Relaxed structures from a DFT study of an N vacancy near the interface of Si4O5N2 on Si(001)

They can include metastable forms and reference structures, such as a clean host or a free molecule. Learned potentials proposed many of the starting structures, and made any amorphous part.

A periodic cell (H6N21O54Si154, charge +1), relaxed in r2SCAN:
235
Lattice="11.5491 0 0 0 11.5491 0 -0.5436 -0.5228 28.8671" pbc="T T T"
O 10.934 7.272 0.162
O 0.39 11.369 0.28
O 3.296 11.367 0.291
Si 10.294 11.413 0.492
Si 9.31 3.807 0.566
Si 4.934 11.292 0.612
Si 2.161 3.604 0.686
Si 5.248 3.454 0.836
Si 4.685 7.397 0.75
Si 9.492 7.443 1.008
Si 2.341 7.583 1.005
Si 1.841 11.357 1.09
Si 9.554 1.777 1.813
O 5.71 8.154 1.776
Si 5.451 5.471 1.935
Si 1.783 5.564 2.028
Si 9.558 9.582 1.952
Si 5.461 1.558 2.086
Si 1.852 1.826 2.218
Si 9.36 5.505 2.208
Si 1.832 9.427 2.348
Si 5.555 9.72 2.285
Si 7.572 1.759 3.249
Si 11.354 1.876 3.397
Si 7.369 5.632 3.392
Si 11.378 5.553 3.422
Si 7.63 9.692 3.393
Si 3.658 5.569 3.48
Si 11.352 9.461 3.493
Si 3.703 1.748 3.626
Si 3.699 9.562 3.713
Si 7.482 3.683 4.719
Si 7.493 7.637 4.688
Si 7.58 -0.029 4.813
Si 11.355 7.507 4.795
Si 11.379 11.457 4.763
Si 3.706 3.707 4.907
Si 11.379 3.709 4.857
Si 3.699 7.518 4.861
Si 3.656 11.45 5.025
Si 9.407 3.722 6.149
Si 9.404 7.545 6.12
Si 1.681 -0.101 6.234
Si 5.66 -0.107 6.216
Si 9.486 -0.076 6.173
Si 1.749 3.701 6.228
Si 5.644 3.689 6.214
Si 1.733 7.538 6.173
Si 5.64 7.569 6.175
Si 5.647 5.644 7.549
Si 9.417 5.647 7.532
Si 1.712 9.486 7.518
Si 5.615 9.495 7.544
Si 9.442 9.499 7.488
Si 1.73 1.793 7.599
Si 5.623 1.781 7.589
Si 9.454 1.815 7.561
Si 1.744 5.641 7.574
Si 3.679 1.767 8.918
Si 7.537 1.772 8.937
Si 11.367 1.798 8.946
Si 3.696 5.647 8.913
Si 7.533 5.644 8.944
Si 11.351 5.646 8.92
Si 3.646 9.507 8.863
Si 7.539 9.503 8.898
Si 11.356 9.5 8.886
Si 3.656 -0.157 10.278
Si -0.177 -0.147 10.299
Si 7.522 -0.148 10.313
Si -0.175 3.71 10.289
Si 3.682 3.691 10.258
Si 7.521 3.694 10.271
Si -0.177 7.604 10.264
Si 3.658 7.61 10.251
Si 7.531 7.597 10.274
Si 1.768 3.671 11.634
Si 5.596 3.696 11.626
Si 9.436 3.654 11.614
Si 9.461 7.619 11.625
Si 5.582 7.672 11.606
Si 1.759 -0.159 11.681
Si 5.562 -0.15 11.656
Si 9.455 -0.144 11.676
Si 1.743 7.573 11.65
Si 9.478 5.625 12.839
Si 5.534 5.706 12.846
Si 5.559 1.768 13.014
Si 1.75 5.6 12.96
Si 1.741 1.766 13.057
Si 9.44 1.77 13.054
Si 1.798 9.475 13.077
Si 5.611 9.535 13.109
Si 9.445 9.507 13.073
Si 7.513 5.782 14.043
Si -0.218 5.446 14.25
Si 3.689 5.682 14.307
Si -0.188 1.716 14.442
Si 7.475 1.73 14.38
Si 3.669 1.82 14.437
Si -0.157 9.429 14.4
Si 3.708 9.47 14.527
Si 7.551 9.635 14.515
Si 7.322 3.864 15.287
Si -0.132 7.371 15.529
Si 7.521 7.557 15.59
Si 3.606 3.816 15.748
Si -0.19 -0.23 15.815
Si 3.731 -0.092 15.821
Si -0.27 3.619 15.839
Si 3.726 7.482 15.872
Si 7.613 -0.006 16.063
Si 9.057 3.858 16.753
Si 5.617 4.449 16.804
Si 9.477 7.088 16.774
Si 5.77 6.804 16.947
Si 1.677 6.884 16.93
Si 1.742 0.179 17.032
H 1.724 1.678 17.049
Si 1.698 4.375 17.073
Si 5.571 -0.037 17.324
N 9.274 5.431 17.409
Si 9.671 -0.038 17.484
O 8.295 2.764 17.792
O 1.359 7.848 18.232
O 5.351 10.115 18.223
O 6.033 3.956 18.353
N 9.758 7.634 18.417
O 10.232 1.115 18.546
N 5.642 1.344 18.452
O 6.266 6.981 18.508
O 9.458 10.236 18.469
Si 6.893 2.603 18.621
O 1.981 3.711 18.56
Si 9.685 6.005 18.944
Si 1.835 -0.055 19.369
Si 9.372 8.935 19.425
O 11.117 5.436 19.455
N 3.55 -0.104 19.638
O 3.403 8.666 19.573
Si 4.416 9.938 19.565
Si 1.795 8.373 19.691
Si 4.531 1.319 19.814
Si 7.119 7.06 19.885
Si 10.86 1.319 20.047
N 1.037 1.486 19.962
Si 1.913 3.037 20.039
N 7.786 8.66 20.024
O 7.392 2.319 20.128
N 8.466 5.918 20.121
N 1.173 9.989 20.063
N 3.472 2.524 20.597
O 1.34 7.099 20.681
O 7.546 -0.307 20.825
Si 0.431 5.699 20.81
O 10.354 9.022 20.769
O 5.398 9.7 20.829
O 10.601 -0.005 20.934
O 10.139 2.5 20.905
H 6.131 6.83 20.94
O 1.31 4.294 20.981
Si 7.003 9.738 21.079
Si -0.116 10.185 21.185
Si 7.039 1.181 21.252
N 5.357 1.158 21.374
Si 8.995 5.636 21.721
N 10.729 5.866 22.021
H 2.883 0.526 22.118
Si 3.867 1.612 22.095
O 8.612 4.152 22.236
Si 9.244 2.669 22.269
O 7.992 1.645 22.474
O 8.089 6.676 22.575
O 7.303 9.26 22.617
O 0.523 10.339 22.685
Si 7.225 7.806 23.324
O 5.638 7.408 23.39
O 10.169 2.451 23.573
O 3.932 2.031 23.687
H 1.24 4.717 23.696
Si 10.945 6.158 23.701
O 10.8 7.741 24.068
Si 0.988 10.866 24.167
H 7.021 4.436 24.322
N 0.845 5.441 24.283
O 2.495 -0.091 24.392
O 3.224 8.087 24.359
O 9.651 5.528 24.475
O 0.037 0.534 24.629
Si 4.7 7.501 24.702
Si 3.575 0.993 24.924
Si 10.469 1.65 24.935
N 7.837 7.736 24.931
N 7.105 4.947 25.192
N 0.876 9.475 25.156
Si 8.388 6.079 25.325
Si 10.899 8.742 25.346
O 4.893 0.212 25.434
O 4.594 6.017 25.405
O 9.782 9.903 25.437
O 9.182 0.91 25.59
Si 2.191 8.486 25.568
Si 1.317 5.537 25.93
N 5.374 8.575 25.859
O 11.001 2.741 25.998
Si 7.054 8.802 26.05
N 7.26 10.523 26.038
O 3.045 1.895 26.194
Si 5.739 5.153 26.188
O 1.785 7.049 26.202
Si 8.887 11.003 26.237
O 2.464 4.456 26.363
Si 5.9 -0.152 26.668
O 10.864 7.892 26.718
O 2.958 9.293 26.729
N 5.082 3.665 26.788
Si 3.408 3.293 26.916
N -0.005 5.233 26.994
N 8.857 6.123 26.959
Si 4.455 8.986 27.239
O 6.396 1.246 27.338
Si -0.375 3.594 27.343
Si 10.451 6.491 27.425
O 6.281 5.947 27.517
O 7.432 8.339 27.568
O 9.21 11.015 27.831
Si 6.083 2.733 27.909
N 5.097 10.456 27.905
Si 7.627 6.763 27.979
O 0.834 2.863 28.151
O 4.379 7.72 28.24
O 7.476 3.373 28.412
O 9.969 3.539 28.385
H 1.325 7.264 28.493
O 3.199 3.093 28.686

A periodic cell (H6N21O54Si154, charge -1), relaxed in r2SCAN:
235
Lattice="11.5491 0 0 0 11.5491 0 -0.5436 -0.5228 28.8671" pbc="T T T"
O 10.985 7.206 0.106
O 0.421 11.358 0.335
O 3.329 11.379 0.385
Si 9.226 3.782 0.482
Si 2.456 3.693 0.576
Si 10.332 11.423 0.559
Si 4.965 11.289 0.695
Si 4.719 7.333 0.798
Si 4.891 3.334 0.959
Si 9.563 7.407 0.986
Si 2.378 7.536 1.07
Si 1.866 11.414 1.181
Si 9.602 1.795 1.835
O 5.746 8.104 1.819
Si 5.461 5.358 1.935
Si 9.613 9.543 1.966
Si 1.866 5.491 2.071
Si 5.575 1.533 2.166
Si 1.882 1.93 2.208
Si 9.415 5.458 2.172
Si 5.589 9.674 2.313
Si 1.873 9.423 2.361
Si 7.649 1.708 3.299
Si 11.418 1.846 3.411
Si 11.434 5.511 3.407
Si 7.406 5.589 3.354
Si 7.675 9.643 3.407
Si 3.715 5.565 3.521
Si 11.399 9.43 3.517
Si 3.73 1.708 3.622
Si 3.73 9.536 3.744
Si 7.533 3.661 4.724
Si 7.536 7.581 4.685
Si 7.645 -0.08 4.841
Si 11.384 7.46 4.796
Si 11.398 11.432 4.779
Si 3.748 3.672 4.909
Si 11.407 3.68 4.866
Si 3.737 7.496 4.895
Si 3.688 11.433 5.042
Si 9.439 7.514 6.129
Si 1.786 3.679 6.228
Si 5.684 3.668 6.215
Si 9.443 3.698 6.163
Si 1.759 7.512 6.184
Si 5.685 7.547 6.187
Si 1.707 11.42 6.242
Si 5.699 11.412 6.22
Si 9.528 11.423 6.211
Si 9.447 5.621 7.546
Si 1.731 9.461 7.527
Si 9.474 9.457 7.515
Si 1.755 1.772 7.6
Si 5.66 1.758 7.589
Si 9.483 1.787 7.571
Si 1.771 5.615 7.582
Si 5.679 5.619 7.557
Si 5.654 9.472 7.555
Si 3.707 1.747 8.912
Si 7.565 1.75 8.944
Si 3.724 5.629 8.918
Si 11.38 5.626 8.931
Si -0.165 9.476 8.905
Si 3.673 9.484 8.863
Si 7.568 9.479 8.917
Si -0.154 1.778 8.952
Si 7.56 5.625 8.956
Si -0.156 -0.163 10.307
Si 3.676 -0.175 10.275
Si 7.546 -0.166 10.322
Si -0.154 3.69 10.295
Si 3.704 3.67 10.258
Si 7.542 3.674 10.277
Si -0.153 7.583 10.279
Si 3.679 7.593 10.257
Si 7.551 7.577 10.29
Si 9.455 3.64 11.618
Si 1.789 3.656 11.636
Si 5.615 3.68 11.628
Si 9.482 7.607 11.637
Si 5.599 7.659 11.615
Si 1.779 -0.17 11.684
Si 5.579 -0.164 11.656
Si 9.476 -0.155 11.684
Si 1.764 7.56 11.661
Si 9.492 5.61 12.843
Si 5.547 5.69 12.847
Si 5.57 1.753 13.015
Si 1.765 5.584 12.963
Si 1.755 1.755 13.062
Si 9.453 1.76 13.061
Si 1.809 9.468 13.084
Si 5.624 9.528 13.112
Si 9.46 9.499 13.083
Si 7.525 5.772 14.04
Si -0.206 5.438 14.252
Si 3.701 5.668 14.306
Si -0.177 1.714 14.449
Si 7.484 1.72 14.383
Si 3.681 1.815 14.44
Si -0.146 9.43 14.414
Si 3.718 9.469 14.528
Si 7.561 9.636 14.519
Si 7.323 3.854 15.281
Si -0.129 7.365 15.529
Si 7.526 7.555 15.579
Si -0.188 -0.223 15.83
Si 3.735 -0.093 15.826
Si -0.263 3.617 15.846
Si 3.611 3.809 15.755
Si 3.729 7.476 15.858
Si 7.617 -0.005 16.075
Si 9.055 3.856 16.746
Si 5.623 4.453 16.8
Si 9.475 7.089 16.768
Si 5.767 6.809 16.928
Si 1.684 6.881 16.921
Si 1.747 0.191 17.035
H 1.738 1.69 17.047
Si 1.704 4.372 17.08
Si 5.57 -0.024 17.33
N 9.248 5.433 17.395
Si 9.673 -0.026 17.505
O 8.294 2.766 17.793
O 1.374 7.869 18.206
O 5.348 10.128 18.229
O 6.038 3.971 18.353
N 9.741 7.629 18.416
N 5.634 1.362 18.453
O 6.238 7.016 18.491
O 9.466 10.231 18.468
O 10.213 1.114 18.592
Si 6.891 2.614 18.624
O 1.985 3.713 18.57
Si 9.642 5.999 18.937
Si 1.828 -0.04 19.369
O 11.079 5.421 19.425
Si 9.366 8.932 19.425
N 3.543 -0.089 19.637
O 3.401 8.678 19.58
Si 4.411 9.954 19.571
Si 1.789 8.386 19.673
Si 4.521 1.338 19.82
Si 7.083 7.083 19.874
N 1.026 1.494 19.974
N 7.775 8.675 20.018
N 1.161 9.996 20.036
Si 10.851 1.317 20.093
O 7.393 2.338 20.13
Si 1.898 3.05 20.055
N 8.403 5.914 20.095
N 3.458 2.533 20.613
O 1.312 7.106 20.644
O 7.549 -0.283 20.809
Si 0.38 5.719 20.783
O 10.355 9.019 20.759
O 5.399 9.723 20.829
H 6.078 6.866 20.915
O 10.611 -0.014 20.972
O 10.143 2.491 20.968
O 1.265 4.313 20.972
Si 7.006 9.763 21.078
Si -0.106 10.169 21.191
Si 7.039 1.201 21.255
N 5.357 1.172 21.365
Si 8.931 5.662 21.706
N 10.652 5.956 21.945
H 2.893 0.509 22.111
Si 3.868 1.603 22.112
O 8.594 4.169 22.229
Si 9.236 2.69 22.326
O 7.98 1.661 22.485
O 8.014 6.715 22.533
O 7.317 9.305 22.612
O 0.584 10.276 22.662
Si 7.199 7.856 23.337
O 5.605 7.508 23.392
H 1.14 4.921 23.549
Si 10.853 6.321 23.614
O 3.955 2.004 23.689
O 10.123 2.499 23.656
O 10.665 7.901 23.967
N 0.753 5.646 24.14
Si 0.993 10.833 24.16
H 7.021 4.458 24.304
O 2.47 -0.073 24.397
O 9.604 5.631 24.397
O 3.219 8.132 24.394
O -0.037 0.47 24.511
Si 4.699 7.557 24.736
N 7.806 7.785 24.936
Si 3.557 1.003 24.958
Si 10.493 1.628 24.974
N 7.105 4.984 25.162
N 0.867 9.457 25.167
Si 8.366 6.122 25.313
Si 10.868 8.762 25.341
O 4.636 6.075 25.413
O 4.847 0.18 25.472
O 9.764 9.915 25.544
O 2.47 4.417 25.616
Si 2.174 8.456 25.618
O 9.199 0.925 25.653
Si 1.286 5.515 25.766
N 5.361 8.617 25.907
O -0.368 2.608 26.043
Si 7.04 8.845 26.09
N 7.241 10.572 26.11
O 3.029 1.944 26.171
Si 5.753 5.166 26.189
O 1.798 6.99 26.196
Si 8.872 11.034 26.325
O 10.901 7.788 26.619
Si 5.844 -0.129 26.74
Si 3.303 3.493 26.657
N 5.031 3.714 26.721
O 2.928 9.241 26.804
N 0.034 5.124 26.925
N 8.878 6.128 26.925
Si 4.439 8.969 27.31
O 6.241 1.288 27.415
Si -0.373 3.492 27.407
Si 10.499 6.4 27.372
O 6.322 5.958 27.508
O 7.468 8.345 27.579
O 9.211 -0.506 27.908
Si 5.802 2.76 28.009
Si 7.67 6.762 27.974
N 5.08 10.438 27.964
O 9.714 3.497 28.107
O 2.673 3.909 28.075
O 4.409 7.685 28.288
O 0.573 2.768 28.492
H 1.375 7.196 28.548
O 7.218 3.347 28.601

A periodic cell (H6N21O54Si154, net moment 1 μB), relaxed in r2SCAN:
235
Lattice="11.5491 0 0 0 11.5491 0 -0.5436 -0.5228 28.8671" pbc="T T T"
O 10.926 7.27 0.158
O 0.391 11.361 0.293
O 3.293 11.37 0.311
Si 10.297 11.415 0.513
Si 9.288 3.805 0.557
Si 4.932 11.3 0.634
Si 2.21 3.623 0.734
Si 5.128 3.449 0.833
Si 4.678 7.383 0.767
Si 9.486 7.435 1.012
Si 2.336 7.574 1.029
Si 1.839 11.372 1.116
Si 9.558 1.782 1.821
O 5.705 8.152 1.785
Si 5.429 5.441 1.931
Si 1.767 5.554 2.048
Si 9.556 9.575 1.964
Si 5.476 1.573 2.087
Si 1.838 1.849 2.228
Si 9.358 5.497 2.212
Si 5.551 9.717 2.296
Si 1.831 9.429 2.362
Si 7.572 1.744 3.252
Si 11.353 1.862 3.411
Si 7.355 5.631 3.384
Si 11.37 5.568 3.433
Si 7.627 9.682 3.406
Si 3.649 5.583 3.481
Si 11.35 9.458 3.509
Si 3.702 1.739 3.615
Si 3.697 9.56 3.729
Si 7.482 3.68 4.713
Si 7.494 7.627 4.698
Si 7.589 -0.035 4.825
Si 11.341 7.508 4.818
Si 11.367 11.451 4.782
Si 3.704 3.705 4.892
Si 11.372 3.709 4.856
Si 3.695 7.516 4.877
Si 3.659 11.455 5.031
Si 9.403 3.719 6.149
Si 9.396 7.551 6.14
Si 1.681 -0.104 6.238
Si 5.663 -0.112 6.22
Si 9.482 -0.091 6.196
Si 1.75 3.7 6.221
Si 5.639 3.689 6.207
Si 1.728 7.542 6.184
Si 5.639 7.57 6.183
Si 5.644 5.639 7.549
Si 9.415 5.643 7.535
Si 1.708 9.487 7.526
Si 9.436 9.495 7.512
Si 1.728 1.794 7.596
Si 5.623 1.782 7.586
Si 9.451 1.813 7.564
Si 1.742 5.638 7.574
Si 5.617 9.494 7.55
Si 3.678 1.766 8.915
Si 7.533 1.772 8.938
Si 11.366 1.798 8.947
Si 3.694 5.646 8.913
Si 7.53 5.641 8.946
Si 11.35 5.643 8.921
Si 3.645 9.506 8.866
Si 7.534 9.502 8.913
Si 11.355 9.501 8.897
Si 3.655 -0.156 10.278
Si -0.179 -0.144 10.303
Si 7.518 -0.146 10.318
Si -0.176 3.709 10.291
Si 3.681 3.689 10.257
Si 7.518 3.693 10.273
Si -0.176 7.601 10.266
Si 3.656 7.609 10.252
Si 7.528 7.593 10.28
Si 1.768 3.671 11.634
Si 5.594 3.696 11.627
Si 9.435 3.655 11.614
Si 9.461 7.618 11.626
Si 5.579 7.67 11.608
Si 1.758 -0.157 11.681
Si 5.559 -0.148 11.659
Si 9.453 -0.141 11.678
Si 1.743 7.572 11.652
Si 9.477 5.625 12.839
Si 5.532 5.705 12.847
Si 5.556 1.769 13.016
Si 1.751 5.599 12.961
Si 1.741 1.767 13.058
Si 9.438 1.772 13.055
Si 1.796 9.476 13.076
Si 5.61 9.535 13.108
Si 9.445 9.507 13.071
Si 7.512 5.783 14.04
Si -0.218 5.448 14.248
Si 3.688 5.682 14.309
Si -0.189 1.719 14.441
Si 7.474 1.733 14.38
Si 3.668 1.822 14.438
Si -0.159 9.432 14.4
Si 3.706 9.47 14.524
Si 7.551 9.635 14.512
Si 7.321 3.866 15.284
Si -0.133 7.373 15.527
Si 7.521 7.558 15.588
Si 3.606 3.817 15.75
Si -0.193 -0.225 15.815
Si 3.729 -0.092 15.819
Si -0.269 3.622 15.836
Si 3.725 7.483 15.87
Si 7.615 -0.006 16.059
Si 9.059 3.863 16.745
Si 5.618 4.453 16.802
Si 9.477 7.09 16.771
Si 5.769 6.807 16.944
Si 1.677 6.886 16.927
Si 1.741 0.182 17.029
H 1.726 1.68 17.051
Si 1.697 4.378 17.07
Si 5.574 -0.036 17.314
N 9.271 5.434 17.407
Si 9.672 -0.032 17.486
O 8.299 2.765 17.784
O 1.361 7.853 18.228
O 5.357 10.117 18.218
N 5.644 1.35 18.436
O 6.038 3.96 18.351
N 9.758 7.635 18.415
O 6.263 6.986 18.506
O 9.461 10.237 18.467
O 10.228 1.117 18.555
Si 6.897 2.605 18.611
O 1.977 3.713 18.557
Si 9.682 6.006 18.943
Si 1.834 -0.052 19.364
Si 9.372 8.936 19.421
O 11.115 5.437 19.451
N 3.551 -0.101 19.623
O 3.406 8.669 19.569
Si 4.419 9.942 19.558
Si 1.797 8.376 19.687
Si 4.533 1.323 19.796
Si 7.117 7.063 19.883
N 1.036 1.488 19.962
Si 1.912 3.04 20.035
N 7.785 8.664 20.018
Si 10.86 1.32 20.056
O 7.401 2.32 20.116
N 8.461 5.919 20.117
N 1.175 9.991 20.058
N 3.475 2.526 20.583
O 1.341 7.101 20.675
O 7.555 -0.302 20.814
Si 0.427 5.703 20.808
O 10.357 9.021 20.763
O 5.402 9.708 20.822
O 10.604 -0.008 20.936
O 10.144 2.498 20.921
H 6.125 6.835 20.935
O 1.306 4.296 20.977
Si 7.007 9.744 21.075
Si 7.044 1.185 21.241
Si -0.114 10.181 21.185
N 5.363 1.157 21.349
Si 8.989 5.645 21.722
N 10.722 5.883 22.01
H 2.887 0.52 22.091
Si 3.874 1.603 22.077
O 8.612 4.158 22.233
Si 9.244 2.675 22.284
O 7.989 1.651 22.468
O 8.079 6.693 22.561
O 7.31 9.274 22.611
O 0.527 10.323 22.68
Si 7.223 7.822 23.328
O 5.634 7.439 23.388
O 10.159 2.462 23.594
O 3.957 2.009 23.661
H 1.168 4.687 23.708
Si 10.937 6.186 23.691
O 10.794 7.768 24.056
Si 0.993 10.86 24.161
H 7.042 4.437 24.307
N 0.833 5.466 24.261
O 2.506 -0.107 24.356
O 3.225 8.101 24.363
O 9.642 5.552 24.454
O 0.042 0.536 24.601
Si 4.702 7.514 24.708
Si 3.584 0.977 24.902
N 7.836 7.753 24.93
Si 10.487 1.654 24.953
N 7.11 4.964 25.167
N 0.877 9.48 25.16
Si 8.386 6.093 25.321
O 4.892 0.196 25.433
O 4.601 6.024 25.389
Si 10.898 8.751 25.352
O 9.784 9.913 25.449
O 9.202 0.915 25.612
Si 2.191 8.487 25.576
Si 1.304 5.535 25.913
N 5.372 8.581 25.871
O 11.055 2.73 26.007
O 3.029 1.896 26.129
Si 7.052 8.812 26.06
N 7.261 10.533 26.051
Si 5.743 5.147 26.168
O 1.777 7.046 26.19
O 2.452 4.441 26.269
Si 8.888 11.01 26.259
Si 5.892 -0.148 26.686
N 5.088 3.66 26.737
O 10.865 7.886 26.71
O 2.955 9.286 26.741
Si 3.408 3.296 26.85
N -0.006 5.228 26.991
N 8.857 6.131 26.95
O 6.379 1.253 27.347
Si 4.452 8.982 27.259
Si -0.371 3.586 27.369
Si 10.452 6.485 27.424
O 6.283 5.948 27.494
O 7.435 8.338 27.571
O 9.21 11.012 27.849
Si 6.022 2.734 27.938
N 5.091 10.454 27.918
Si 7.624 6.758 27.977
O 0.791 2.876 28.231
O 9.892 3.538 28.311
O 4.377 7.711 28.25
O 7.415 3.369 28.459
H 1.319 7.267 28.516
O 3.174 3.116 28.552

A periodic cell (H6N21O54Si154, charge +1), relaxed in HSE06:
235
Lattice="11.5491 0 0 0 11.5491 0 -0.5436 -0.5228 28.8671" pbc="T T T"
O 10.934 7.261 0.159
O 0.385 11.37 0.307
O 3.291 11.363 0.311
Si 10.291 11.411 0.514
Si 9.31 3.795 0.571
Si 4.927 11.288 0.622
Si 2.161 3.607 0.695
Si 5.231 3.456 0.839
Si 4.683 7.403 0.776
Si 9.496 7.439 1.004
Si 2.342 7.58 1.031
Si 1.838 11.356 1.108
Si 9.558 1.775 1.831
O 5.703 8.153 1.806
Si 5.446 5.473 1.945
Si 9.562 9.575 1.964
Si 5.455 1.558 2.093
Si 1.791 5.561 2.051
Si 1.856 1.827 2.231
Si 9.364 5.501 2.208
Si 5.552 9.722 2.301
Si 1.83 9.427 2.366
Si 7.57 1.757 3.255
Si 11.357 1.877 3.41
Si 7.371 5.628 3.394
Si 11.378 5.55 3.43
Si 7.632 9.688 3.4
Si 3.662 5.568 3.496
Si 11.35 9.459 3.508
Si 3.704 1.748 3.638
Si 3.698 9.564 3.727
Si 7.483 3.681 4.723
Si 7.495 7.633 4.691
Si 7.583 -0.03 4.819
Si 11.356 7.503 4.804
Si 11.38 11.457 4.771
Si 3.709 3.706 4.918
Si 11.38 3.709 4.867
Si 3.7 7.519 4.871
Si 3.657 11.451 5.037
Si 9.404 7.543 6.125
Si 1.681 -0.101 6.242
Si 5.663 -0.109 6.221
Si 9.487 -0.076 6.179
Si 1.752 3.701 6.235
Si 5.648 3.688 6.221
Si 9.406 3.721 6.153
Si 1.734 7.537 6.18
Si 5.644 7.567 6.18
Si 9.418 5.646 7.535
Si 1.713 9.485 7.522
Si 5.618 9.494 7.547
Si 9.443 9.498 7.49
Si 1.731 1.792 7.604
Si 5.627 1.779 7.593
Si 9.456 1.814 7.564
Si 1.746 5.641 7.58
Si 5.65 5.643 7.553
Si 3.681 1.766 8.918
Si 7.54 1.77 8.939
Si 11.368 1.797 8.949
Si 3.699 5.647 8.915
Si 7.536 5.644 8.947
Si 11.353 5.646 8.922
Si 3.649 9.507 8.863
Si 7.542 9.503 8.9
Si 11.357 9.5 8.887
Si 3.659 -0.157 10.278
Si -0.175 -0.148 10.299
Si 7.525 -0.149 10.314
Si -0.173 3.71 10.289
Si 3.685 3.69 10.256
Si 7.524 3.693 10.27
Si -0.175 7.605 10.262
Si 3.66 7.611 10.25
Si 7.534 7.598 10.274
Si 1.771 3.672 11.63
Si 5.599 3.694 11.621
Si 9.439 3.655 11.611
Si 1.745 7.575 11.647
Si 9.464 7.622 11.623
Si 5.584 7.674 11.602
Si 1.761 -0.159 11.679
Si 5.565 -0.151 11.655
Si 9.458 -0.144 11.675
Si 9.483 5.626 12.832
Si 5.537 5.705 12.835
Si 5.562 1.768 13.009
Si 9.443 1.772 13.049
Si 1.754 5.602 12.955
Si 1.744 1.768 13.052
Si 1.8 9.475 13.075
Si 5.614 9.534 13.106
Si 9.447 9.508 13.071
Si 7.514 5.783 14.027
Si -0.214 5.449 14.243
Si 3.695 5.681 14.296
Si -0.185 1.721 14.435
Si 7.478 1.731 14.374
Si 3.672 1.821 14.429
Si -0.155 9.431 14.397
Si 3.71 9.468 14.521
Si 7.553 9.637 14.511
Si 7.327 3.868 15.274
Si -0.128 7.372 15.525
Si 7.526 7.551 15.575
Si 3.609 3.818 15.735
Si -0.19 -0.222 15.806
Si 3.728 -0.091 15.811
Si -0.268 3.626 15.829
Si 3.735 7.476 15.859
Si 7.611 -0.002 16.056
Si 9.058 3.864 16.744
Si 5.621 4.451 16.786
Si 9.477 7.082 16.764
Si 5.78 6.802 16.937
Si 1.688 6.88 16.916
Si 1.742 0.196 17.018
H 1.725 1.696 17.016
Si 1.703 4.375 17.058
Si 5.564 -0.028 17.317
N 9.279 5.432 17.409
Si 9.672 -0.031 17.475
O 8.288 2.762 17.769
O 1.387 7.838 18.223
O 5.345 10.128 18.215
O 6.03 3.952 18.331
N 5.634 1.352 18.438
N 9.745 7.639 18.403
O 9.457 10.237 18.448
O 10.23 1.111 18.546
O 1.979 3.716 18.547
O 6.281 6.986 18.494
Si 6.889 2.602 18.602
Si 9.683 6.016 18.941
Si 1.837 -0.044 19.355
Si 9.372 8.944 19.41
O 11.112 5.456 19.458
N 3.549 -0.093 19.626
O 3.411 8.677 19.573
Si 4.417 9.952 19.559
Si 1.807 8.377 19.679
Si 4.528 1.33 19.801
N 1.037 1.494 19.946
Si 7.126 7.075 19.875
Si 10.864 1.316 20.043
Si 1.911 3.047 20.026
N 7.79 8.675 20.018
N 1.183 9.993 20.044
O 7.392 2.314 20.106
N 8.469 5.935 20.122
N 3.466 2.529 20.587
O 1.345 7.109 20.673
O 10.366 9.028 20.743
O 7.545 -0.301 20.842
Si 0.432 5.714 20.805
O 5.401 9.715 20.818
O 10.619 -0.009 20.926
O 10.142 2.483 20.915
H 6.131 6.849 20.928
O 1.308 4.306 20.965
Si 7.002 9.744 21.078
Si 7.033 1.191 21.239
Si -0.102 10.182 21.17
N 5.354 1.173 21.354
Si 9 5.647 21.72
N 10.733 5.885 22.02
H 2.887 0.523 22.106
Si 3.865 1.613 22.082
O 8.632 4.157 22.223
Si 9.241 2.668 22.269
O 7.974 1.667 22.463
O 8.078 6.672 22.575
O 7.291 9.252 22.611
O 0.535 10.326 22.672
Si 7.213 7.802 23.321
O 5.627 7.408 23.395
O 10.144 2.439 23.586
O 3.937 2.021 23.674
H 1.25 4.741 23.683
Si 10.94 6.165 23.703
O 10.796 7.743 24.083
Si 0.987 10.858 24.156
H 7.023 4.428 24.334
N 0.833 5.437 24.285
O 2.484 -0.079 24.383
O 3.223 8.077 24.371
O 9.641 5.537 24.464
O 0.02 0.515 24.608
Si 4.701 7.497 24.712
Si 3.575 0.993 24.915
Si 10.464 1.633 24.939
N 7.821 7.736 24.929
N 7.108 4.946 25.198
N 0.88 9.47 25.153
Si 8.383 6.086 25.319
O 4.88 0.202 25.436
O 4.604 6.015 25.414
Si 10.904 8.739 25.36
O 9.779 9.889 25.474
O 9.188 0.895 25.612
Si 2.189 8.475 25.575
Si 1.308 5.528 25.93
N 5.367 8.573 25.87
O 11.015 2.714 26.003
Si 7.047 8.8 26.054
N 7.255 10.521 26.054
O 3.055 1.904 26.181
Si 5.746 5.153 26.196
O 1.779 7.037 26.203
Si 8.884 10.994 26.264
O 2.458 4.452 26.364
Si 5.885 -0.159 26.673
O 10.881 7.883 26.726
O 2.952 9.269 26.743
N 5.082 3.67 26.799
Si 3.409 3.296 26.914
N -0.015 5.219 26.988
N 8.86 6.133 26.95
O 6.368 1.243 27.342
Si -0.384 3.58 27.342
Si 4.451 8.978 27.253
Si 10.453 6.485 27.423
O 6.291 5.942 27.525
O 7.429 8.335 27.567
Si 6.07 2.727 27.918
N 5.085 10.452 27.913
O 9.201 11.011 27.857
Si 7.634 6.763 27.974
O 0.817 2.869 28.175
O 4.384 7.721 28.265
O 7.458 3.348 28.445
O 9.945 3.519 28.363
H 1.329 7.245 28.516
O 3.19 3.094 28.685
